Relaxed crystal structures

NaSnN (P63mc), relaxed in PBE:
{"group": "P6_3mc", "cell": {"a": 3.366, "c": 11.017}, "sites": [["Na", "2b", "1/3", "2/3", 0], ["Sn", "2a", 0, 0, 0.2433], ["N", "2b", "1/3", "2/3", 0.6449]]}

YPtAs (P63mc), relaxed in PBE:
{"group": "P6_3mc", "cell": {"a": 4.297, "c": 7.699}, "sites": [["Y", "2a", 0, 0, 0], ["Pt", "2b", "1/3", "2/3", 0.2699], ["As", "2b", "1/3", "2/3", 0.733]]}

SrPdTe (P63/mmc), relaxed in PBE:
{"group": "P6_3/mmc", "cell": {"a": 4.672, "c": 8.596}, "sites": [["Sr", "2a", 0, 0, 0], ["Pd", "2c", "1/3", "2/3", 0.25], ["Te", "2d", "1/3", "2/3", 0.75]]}

CaPdTe (P63mc), relaxed in PBE:
{"group": "P6_3mc", "cell": {"a": 4.607, "c": 7.962}, "sites": [["Ca", "2a", 0, 0, 0], ["Pd", "2b", "1/3", "2/3", 0.2729], ["Te", "2b", "1/3", "2/3", 0.7397]]}

BaPdTe (P63mc), relaxed in PBE:
{"group": "P6_3mc", "cell": {"a": 4.759, "c": 9.828}, "sites": [["Te", "2a", 0, 0, 0], ["Pd", "2b", "1/3", "2/3", 0.0423], ["Ba", "2b", "1/3", "2/3", 0.7292]]}

LaPtSb (P63mc), relaxed in PBE:
{"group": "P6_3mc", "cell": {"a": 4.613, "c": 9.081}, "sites": [["Sb", "2a", 0, 0, 0], ["Pt", "2b", "1/3", "2/3", 0.0685], ["La", "2b", "1/3", "2/3", 0.7395]]}

BaPtTe (P63mc), relaxed in PBE:
{"group": "P6_3mc", "cell": {"a": 4.709, "c": 10.029}, "sites": [["Te", "2a", 0, 0, 0], ["Pt", "2b", "1/3", "2/3", 0.0412], ["Ba", "2b", "1/3", "2/3", 0.7285]]}

NaBaBi (P63mc), relaxed in PBE:
{"group": "P6_3mc", "cell": {"a": 5.402, "c": 8.838}, "sites": [["Ba", "2a", 0, 0, 0], ["Na", "2b", "1/3", "2/3", 0.2674], ["Bi", "2b", "1/3", "2/3", 0.7297]]}

LiSrBi (P63/mmc), relaxed in PBE:
{"group": "P6_3/mmc", "cell": {"a": 4.912, "c": 8.589}, "sites": [["Li", "2c", "1/3", "2/3", 0.25], ["Sr", "2a", 0, 0, 0], ["Bi", "2d", "1/3", "2/3", 0.75]]}
